Relaxed structures: Co3Lu on amorphous SiO2

The learned potential PET-MAD made the oxide and the electrode by melting and quenching. DFT then relaxed the atoms toward forces of 0.1 eV/Å.

A periodic stack of oxide and electrode (Co58Lu19O68Si34), relaxed in r2SCAN:
179
Lattice="10.5 0 0 0 10.5 0 0 0 26.3219" pbc="T T T"
O 8.465 3.414 0.368
O 4.424 4.713 0.351
O 6.256 6.692 0.411
Si 2.773 7.801 0.375
Si 9.94 4.072 0.609
Si 4.292 3.136 0.7
O 5.818 2.58 0.81
O 0.667 3.03 0.842
Si 5.041 5.954 1.207
O 6.914 9.137 1.232
O 7.931 1.105 1.302
Si 7.374 2.627 1.307
O 3.87 7.074 1.315
O 1.971 8.857 1.284
O 3.218 2.913 1.911
O 9.809 4.981 1.938
O 1.511 0.85 1.972
Si 1.645 2.461 2.012
Si 7.665 10.251 2.126
Si 1.933 9.892 2.516
O 5.561 5.345 2.601
O 9.035 9.624 2.675
O 7.324 3.32 2.758
O 9.913 7.196 3.176
Si 9.434 5.67 3.336
O 3.366 10.019 3.282
O 6.768 0.202 3.379
O 1.059 3.042 3.397
Si 6.628 4.565 3.583
O 0.897 9.309 3.619
Si 9.899 8.718 3.68
O 7.881 5.62 3.757
O 10.271 5.024 4.593
Si 1.01 3.958 4.719
O 5.657 8.731 4.668
Si 6.243 10.24 4.81
Si 3.45 10.481 4.842
O 5.98 4.045 4.928
O 2.382 4.753 4.905
O 2.198 0.972 5.044
O 4.917 0.69 5.151
O 9.306 8.641 5.211
O 4.097 6.653 5.321
O 9.972 0.56 5.56
Si 4.625 8.095 5.776
O 3.373 9.198 5.845
Si 0.878 1.254 5.95
O 0.657 2.901 5.938
O 7.372 10.341 5.985
Si 3.119 5.56 6.183
Si 9.025 9.926 6.395
Lu 5.264 3.277 6.749
Lu 9.831 6.956 6.857
O 5.441 8.146 7.162
O 1.28 0.941 7.463
Co 2.027 6.822 7.74
Co 3.24 4.63 8.209
Lu 6.586 9.666 8.362
Lu 0.677 2.841 8.456
Co 9.443 9.242 8.472
Lu 5.456 6.485 8.56
Co 6.955 4.053 8.741
Lu 2.155 9.941 8.748
Co 8.871 5.284 8.799
Co 3.652 2.395 9.047
Co 0.795 5.465 8.98
Co 8.208 7.423 9.2
Co 6.154 1.895 9.292
Co 0.527 7.785 9.273
Co 8.798 0.672 9.598
Co 2.953 6.501 9.789
Co 4.478 0.329 9.871
Co 8.539 2.909 9.896
Co 4.972 4.074 9.924
Co 4.391 8.596 10.349
Co 10.134 4.503 10.682
Co 8.08 9.383 10.787
Co 2.201 1.421 10.91
Co 10.44 1.831 10.865
Lu 2.382 4.077 11.008
Lu 7.273 5.404 11.132
Co 6.4 7.96 11.063
Co 9.301 7.225 11.173
Co 0.919 6.38 11.265
Co 4.534 2.047 11.376
Co 4.57 6.256 11.433
Lu 0.224 9.503 11.406
Co 6.774 2.7 11.45
Co 2.536 7.975 11.512
Co 3.336 10.218 11.916
Co 5.84 10.284 11.892
Co 8.886 3.444 12.212
Co 4.963 4.146 12.431
Lu 8.421 0.936 12.806
Co 0.486 2.622 12.945
Co 4.735 8.287 12.851
Co 0.398 4.867 13.025
Co 1.432 0.542 13.231
Co 0.138 7.314 13.324
Co 5.726 1.808 13.457
Co 8.733 5.636 13.47
Co 5.855 6.096 13.515
Lu 7.959 8.229 13.505
Co 7.113 3.815 13.602
Co 2.198 8.887 13.594
Lu 2.839 6.043 13.71
Lu 3.068 2.527 13.798
Co 4.09 10.247 14.139
Co 0.012 9.557 14.388
Co 9.304 3.592 14.578
Co 6.395 10.369 14.616
Co 10.206 1.451 14.867
Co 5.246 3.852 14.879
Co 5.602 7.947 15.011
Co 10.307 5.863 15.183
Co 1.208 7.7 15.348
Co 8.619 10.211 15.387
Co 3.413 8.226 15.551
Co 4.705 1.625 15.654
Lu 7.325 5.615 15.816
Co 4.567 5.928 15.758
Lu 7.426 2.036 15.944
Lu 2.057 0.044 16.029
Lu 0.914 3.693 16.148
Co 3.637 3.866 16.426
Co 4.944 9.939 16.414
Co 2.392 6.096 16.527
Co 7.07 8.912 16.451
Lu 9.631 7.997 16.823
Lu 4.809 7.532 17.734
O 9.876 7.211 19.014
O 0.254 1.631 19.639
O 10.259 4.42 19.706
O 1.045 9.446 19.981
Si 9.786 5.91 20.139
Si 0.037 8.171 20.254
Si 10.2 2.954 20.453
Si 0.952 0.491 20.611
O 8.663 2.653 20.773
O 8.318 5.827 20.833
O 9.222 8.765 20.974
O 2.318 1.248 21.091
O 0.379 6.765 21.064
O 6.121 2.434 21.446
O 3.192 6.622 21.581
O 5.958 6.956 21.594
O 7.836 0.278 21.696
Si 7.632 1.861 21.72
O 0.597 3.059 21.81
O 10.495 0.295 21.929
O 3.001 3.95 21.899
Si 2.136 2.572 22.076
Si 7.278 6.105 22.064
Si 9.134 9.917 22.099
Si 4.551 7.082 22.411
O 6.652 4.76 22.682
Si 2.931 5.383 22.68
Si 6.253 3.229 22.904
O 4.437 8.558 23.035
O 8.037 6.887 23.24
O 7.652 2.429 23.271
O 2.515 2.007 23.533
O 4.293 5.862 23.508
O 9.026 9.298 23.569
O 1.679 5.385 23.699
O 5.005 2.914 23.842
Si 8.951 7.805 24.203
O 4.436 0.328 24.301
O 10.44 7.215 24.283
Si 3.895 1.844 24.365
Si 4.56 9.234 24.507
Si 0.833 6.039 24.937
O 5.994 8.833 25.12
O 3.419 8.654 25.479
O 10.357 4.951 25.628
O 8.33 7.88 25.686
O 3.565 2.28 25.861
O 1.802 6.679 26.056
Si 6.853 8.129 26.301
